Relaxed crystal structures

Ba4TaN4 (P-1), relaxed in r2SCAN:
{"group": "P-1", "cell": {"a": 6.63, "b": 6.861, "c": 9.818, "alpha": 76.58, "beta": 79.34, "gamma": 75.42}, "sites": [["Ba", "2i", 0.0454, 0.2349, 0.4202], ["Ba", "2i", 0.2065, 0.1859, 0.0287], ["Ba", "2i", 0.3404, 0.6823, 0.8361], ["Ba", "2i", 0.3963, 0.2804, 0.6379], ["Ta", "2i", 0.1534, 0.6934, 0.2248], ["N", "2i", 0.0382, 0.0455, 0.7541], ["N", "2i", -0.0109, 0.5161, 0.183], ["N", "2i", 0.2567, 0.5506, 0.4043], ["N", "2i", 0.3959, 0.7465, 0.0821]]}

Sr4TaN4 (P-1), relaxed in r2SCAN:
{"group": "P-1", "cell": {"a": 6.355, "b": 6.572, "c": 9.409, "alpha": 75.23, "beta": 76.8, "gamma": 73.11}, "sites": [["Sr", "2i", 0.0389, 0.2403, 0.425], ["Sr", "2i", 0.2141, 0.1935, 0.0394], ["Sr", "2i", 0.3499, 0.6789, 0.8191], ["Sr", "2i", 0.4061, 0.2686, 0.632], ["Ta", "2i", 0.1487, 0.7023, 0.2227], ["N", "2i", 0.0349, 0.0256, 0.7239], ["N", "2i", -0.0479, 0.5374, 0.1902], ["N", "2i", 0.2834, 0.5256, 0.3963], ["N", "2i", 0.3891, 0.7622, 0.0589]]}

Ba4HfN4 (P-1), relaxed in r2SCAN:
{"group": "P-1", "cell": {"a": 6.837, "b": 6.848, "c": 10.162, "alpha": 68.66, "beta": 85.13, "gamma": 65.77}, "sites": [["Ba", "2i", 0.2174, 0.0545, 0.4377], ["Ba", "2i", 0.2556, 0.2018, 0.0359], ["Ba", "2i", 0.2619, 0.7403, 0.8396], ["Ba", "2i", 0.2857, 0.4038, 0.6184], ["Hf", "2i", 0.2214, 0.5978, 0.2426], ["N", "2i", -0.0559, 0.2239, 0.6254], ["N", "2i", 0.0145, 0.4846, 0.1845], ["N", "2i", 0.464, 0.2999, 0.3714], ["N", "2i", 0.3882, 0.7402, 0.081]]}

Ba4TaN4 (C2/c), relaxed in r2SCAN:
{"group": "C2/c", "cell": {"a": 7.104, "b": 12.628, "c": 9.494, "beta": 106.85}, "sites": [["Ba", "8f", 0.1393, 0.1155, 0.4482], ["Ba", "8f", 0.2316, 0.3533, 0.1453], ["Ta", "4e", 0, 0.6179, 0.25], ["N", "8f", 0.0362, 0.2856, 0.598], ["N", "8f", 0.2446, 0.4647, 0.8255]]}

Ba4WN4 (C2/c), relaxed in r2SCAN:
{"group": "C2/c", "cell": {"a": 7.223, "b": 12.497, "c": 9.402, "beta": 106.85}, "sites": [["Ba", "8f", 0.145, 0.1129, 0.4456], ["Ba", "8f", 0.2246, 0.3552, 0.1463], ["W", "4e", 0, 0.6234, 0.25], ["N", "8f", 0.0409, 0.2841, 0.6031], ["N", "8f", 0.2267, 0.4579, 0.8312]]}

Sr4OsN4 (P-1), relaxed in r2SCAN:
{"group": "P-1", "cell": {"a": 6.348, "b": 6.385, "c": 9.123, "alpha": 68.44, "beta": 86, "gamma": 70.29}, "sites": [["Sr", "2i", 0.2327, 0.0622, 0.4376], ["Sr", "2i", 0.2252, 0.1717, 0.0283], ["Sr", "2i", 0.2771, 0.7208, 0.8557], ["Sr", "2i", 0.29, 0.4236, 0.6213], ["Os", "2i", 0.2132, 0.6137, 0.2427], ["N", "2i", -0.0266, 0.1726, 0.678], ["N", "2i", 0.0431, 0.4372, 0.1991], ["N", "2i", 0.4807, 0.3079, 0.3732], ["N", "2i", 0.4564, 0.7155, 0.1155]]}

Be4WN4 (R3m), relaxed in r2SCAN:
{"group": "R3m", "cell": {"a": 2.848, "c": 29.661}, "sites": [["Be", "3a", 0, 0, 0.4485], ["Be", "3a", 0, 0, 0.1751], ["Be", "3a", 0, 0, 0.5605], ["Be", "3a", 0, 0, 0.9446], ["W", "3a", 0, 0, 0.7077], ["N", "3a", 0, 0, -0.0006], ["N", "3a", 0, 0, 0.0887], ["N", "3a", 0, 0, 0.5034], ["N", "3a", 0, 0, 0.2499]]}

Be4CrN4 (P63mc), relaxed in r2SCAN:
{"group": "P6_3mc", "cell": {"a": 2.778, "c": 19.444}, "sites": [["Be", "2a", 0, 0, 0.1627], ["Be", "2b", "1/3", "2/3", 0.2529], ["Be", "2a", 0, 0, 0.3356], ["Be", "2b", "1/3", "2/3", 0.9138], ["Cr", "2b", "1/3", "2/3", 0.5565], ["N", "2b", "1/3", "2/3", -0.0013], ["N", "2b", "1/3", "2/3", 0.123], ["N", "2a", 0, 0, 0.2476], ["N", "2b", "1/3", "2/3", 0.3717]]}

Be4MoN4 (P63mc), relaxed in r2SCAN:
{"group": "P6_3mc", "cell": {"a": 2.843, "c": 19.771}, "sites": [["Be", "2a", 0, 0, 0.1737], ["Be", "2b", "1/3", "2/3", 0.2633], ["Be", "2a", 0, 0, 0.3419], ["Be", "2b", "1/3", "2/3", 0.9182], ["Mo", "2b", "1/3", "2/3", 0.5636], ["N", "2b", "1/3", "2/3", 0.001], ["N", "2b", "1/3", "2/3", 0.1344], ["N", "2a", 0, 0, 0.2563], ["N", "2b", "1/3", "2/3", 0.3764]]}

Be4WN4 (P3m1), relaxed in r2SCAN:
{"group": "P3m1", "cell": {"a": 2.847, "c": 29.684}, "sites": [["Be", "1b", "1/3", "2/3", 0.1155], ["Be", "1c", "2/3", "1/3", 0.2857], ["Be", "1b", "1/3", "2/3", 0.4562], ["Be", "1c", "2/3", "1/3", 0.516], ["Be", "1b", "1/3", "2/3", 0.5682], ["Be", "1a", 0, 0, 0.6196], ["Be", "1c", "2/3", "1/3", 0.6794], ["Be", "1a", 0, 0, 0.7314], ["Be", "1b", "1/3", "2/3", 0.7828], ["Be", "1c", "2/3", "1/3", 0.8427], ["Be", "1b", "1/3", "2/3", 0.8946], ["Be", "1a", 0, 0, 0.9454], ["W", "1c", "2/3", "1/3", 0.0421], ["W", "1a", 0, 0, 0.2124], ["W", "1a", 0, 0, 0.3821], ["N", "1a", 0, 0, 0.0004], ["N", "1a", 0, 0, 0.0898], ["N", "1b", "1/3", "2/3", 0.1707], ["N", "1b", "1/3", "2/3", 0.26], ["N", "1c", "2/3", "1/3", 0.3405], ["N", "1c", "2/3", "1/3", 0.4298], ["N", "1b", "1/3", "2/3", 0.5111], ["N", "1c", "2/3", "1/3", 0.5908], ["N", "1a", 0, 0, 0.6744], ["N", "1c", "2/3", "1/3", 0.754], ["N", "1b", "1/3", "2/3", 0.8376], ["N", "1c", "2/3", "1/3", 0.9174]]}
